Relaxed structures: Pnma NiGe(001) on Immm CsS(010)

5 cells of NiGe(001) on 2 of CsS(010), with [100] along [100]; the film is strained by +3.8% and −3.5% in the plane and +0.2% along its normal. The learned potential PET-MAD placed the film on the substrate, for up to three pairs of terminations. DFT then relaxed up to 6 Å on each side of the interface, with the rest of the substrate held and the rest of the film rigid, and the same atoms of each slab alone.

The interface (20 Cs, 40 Ge, 40 Ni and 20 S atoms), relaxed in r2SCAN+rVV10:
120
Lattice="5.1318 0 0 0 17.7711 0 0 0 43.2" pbc="T T F"
S 2.574 4.446 7.282
S 2.574 13.331 7.282
Cs 0.009 2.439 8.212
Cs 0.008 6.444 8.219
Cs 0.009 11.324 8.212
Cs 0.008 15.329 8.219
S 2.571 4.436 9.402
S 2.571 13.322 9.402
S 0.001 8.881 10.794
S 0.001 17.767 10.794
Cs 2.568 2.075 11.901
Cs 2.572 6.81 11.906
Cs 2.568 10.961 11.901
Cs 2.572 15.695 11.906
S 0 0 12.91
S 0 8.886 12.91
S 2.566 4.443 14.471
S 2.566 13.328 14.471
Cs 0 2.35 15.523
Cs 0 6.535 15.523
Cs 0 11.236 15.523
Cs 0 15.421 15.523
S 2.566 4.443 16.576
S 2.566 13.328 16.576
S 0 0 18.136
S 0 8.886 18.136
Cs 2.568 6.836 19.148
Cs 2.568 10.936 19.149
Cs 2.568 2.107 19.188
Cs 2.568 15.662 19.187
S 0 8.885 20.249
S 0.001 17.766 20.246
S 2.694 4.638 21.68
S 2.698 13.136 21.69
Cs 0.059 2.101 22.985
Cs 0.108 6.606 22.993
Cs 0.103 11.14 22.998
Cs 0.056 15.625 22.978
S 2.607 4.104 23.704
S 2.604 13.624 23.729
Ge 2.961 8.842 25.344
Ge 2.657 1.792 25.829
Ge 2.397 5.363 25.779
Ge 2.401 12.323 25.791
Ge 2.64 15.899 25.848
Ni 3.999 6.956 26.335
Ni 3.999 10.722 26.334
Ni 3.991 17.728 26.34
Ni 4.008 3.738 26.415
Ni 4.008 13.959 26.416
Ni 1.51 7.418 26.56
Ni 1.508 10.266 26.56
Ni 1.463 17.741 26.761
Ni 1.504 3.499 26.904
Ni 1.503 14.181 26.915
Ge 5.082 1.786 27.306
Ge 0.19 5.419 27.345
Ge 0.182 12.266 27.345
Ge 5.092 15.906 27.304
Ge 4.975 8.84 27.374
Ge 2.969 7.092 28.475
Ge 2.97 10.592 28.474
Ge 3.016 17.73 28.506
Ge 3.111 3.508 28.582
Ge 3.115 14.176 28.585
Ni 1.537 1.762 29.099
Ni 1.518 8.842 29.121
Ni 1.54 15.924 29.1
Ni 1.576 5.253 29.183
Ni 1.575 12.431 29.181
Ni 4.129 1.686 29.689
Ni 4.13 5.35 29.655
Ni 4.107 8.842 29.667
Ni 4.131 12.333 29.657
Ni 4.13 16.002 29.688
Ge 0.504 3.507 30.337
Ge 0.533 7.071 30.34
Ge 0.533 10.613 30.34
Ge 0.504 14.178 30.336
Ge 0.561 17.729 30.329
Ge 2.539 1.734 31.39
Ge 2.539 5.288 31.39
Ge 2.539 8.842 31.39
Ge 2.539 12.396 31.39
Ge 2.539 15.951 31.39
Ni 4.063 3.514 32.024
Ni 4.063 7.068 32.024
Ni 4.063 10.622 32.024
Ni 4.063 14.176 32.024
Ni 4.063 17.73 32.024
Ni 1.52 3.51 32.616
Ni 1.52 7.064 32.616
Ni 1.52 10.619 32.616
Ni 1.52 14.173 32.616
Ni 1.52 17.727 32.616
Ge 0.012 1.735 33.171
Ge 0.012 5.29 33.171
Ge 0.012 8.844 33.171
Ge 0.012 12.398 33.171
Ge 0.012 15.952 33.171
Ge 3.101 3.51 34.356
Ge 3.101 7.064 34.356
Ge 3.101 10.619 34.356
Ge 3.101 14.173 34.356
Ge 3.101 17.727 34.356
Ni 1.614 1.734 34.875
Ni 1.614 5.288 34.875
Ni 1.614 8.842 34.875
Ni 1.614 12.397 34.875
Ni 1.614 15.951 34.875
Ni 4.235 1.732 35.375
Ni 4.235 5.286 35.375
Ni 4.235 8.841 35.375
Ni 4.235 12.395 35.375
Ni 4.235 15.949 35.375
Ge 0.537 3.508 35.919
Ge 0.537 7.062 35.919
Ge 0.537 10.617 35.919
Ge 0.537 14.171 35.919
Ge 0.537 17.725 35.919

The strained slab of Pnma NiGe(001) alone (40 Ge and 40 Ni atoms), relaxed in r2SCAN+rVV10:
80
Lattice="5.1318 0 0 0 17.7711 0 0 0 24" pbc="T T F"
Ge 2.49 1.731 6.903
Ge 2.497 5.286 6.899
Ge 2.502 8.839 6.895
Ge 2.487 12.393 6.902
Ge 2.506 15.947 6.894
Ni 3.964 3.506 7.513
Ni 3.964 7.061 7.512
Ni 3.964 10.621 7.512
Ni 3.964 14.164 7.512
Ni 3.964 17.73 7.512
Ni 1.477 3.511 8.025
Ni 1.476 7.065 8.022
Ni 1.477 10.61 8.024
Ni 1.477 14.178 8.023
Ni 1.476 17.718 8.023
Ge 5.103 1.731 8.49
Ge 5.099 5.286 8.49
Ge 5.096 8.84 8.491
Ge 5.105 12.393 8.491
Ge 5.094 15.947 8.491
Ge 3.07 3.509 9.692
Ge 3.068 7.063 9.691
Ge 3.07 10.616 9.692
Ge 3.069 14.171 9.691
Ge 3.069 17.724 9.691
Ni 1.544 1.731 10.256
Ni 1.543 5.285 10.255
Ni 1.543 8.839 10.255
Ni 1.545 12.394 10.256
Ni 1.542 15.948 10.255
Ni 4.133 1.73 10.843
Ni 4.133 5.286 10.844
Ni 4.133 8.839 10.844
Ni 4.134 12.394 10.843
Ni 4.133 15.948 10.844
Ge 0.537 3.508 11.471
Ge 0.537 7.062 11.472
Ge 0.537 10.617 11.472
Ge 0.537 14.171 11.472
Ge 0.537 17.725 11.472
Ge 2.533 1.73 12.527
Ge 2.533 5.284 12.527
Ge 2.533 8.839 12.527
Ge 2.533 12.393 12.527
Ge 2.533 15.947 12.527
Ni 4.058 3.51 13.161
Ni 4.058 7.064 13.161
Ni 4.058 10.618 13.161
Ni 4.058 14.173 13.161
Ni 4.058 17.727 13.161
Ni 1.515 3.507 13.753
Ni 1.515 7.061 13.753
Ni 1.515 10.615 13.753
Ni 1.515 14.169 13.753
Ni 1.515 17.724 13.753
Ge 0.006 1.732 14.308
Ge 0.006 5.286 14.308
Ge 0.006 8.84 14.308
Ge 0.006 12.394 14.308
Ge 0.006 15.949 14.308
Ge 3.096 3.507 15.493
Ge 3.096 7.061 15.493
Ge 3.096 10.615 15.493
Ge 3.096 14.169 15.493
Ge 3.096 17.724 15.493
Ni 1.608 1.73 16.012
Ni 1.608 5.285 16.012
Ni 1.608 8.839 16.012
Ni 1.608 12.393 16.012
Ni 1.608 15.947 16.012
Ni 4.229 1.728 16.512
Ni 4.229 5.283 16.512
Ni 4.229 8.837 16.512
Ni 4.229 12.391 16.512
Ni 4.229 15.945 16.512
Ge 0.532 3.505 17.056
Ge 0.532 7.059 17.056
Ge 0.532 10.613 17.056
Ge 0.532 14.167 17.056
Ge 0.532 17.721 17.056
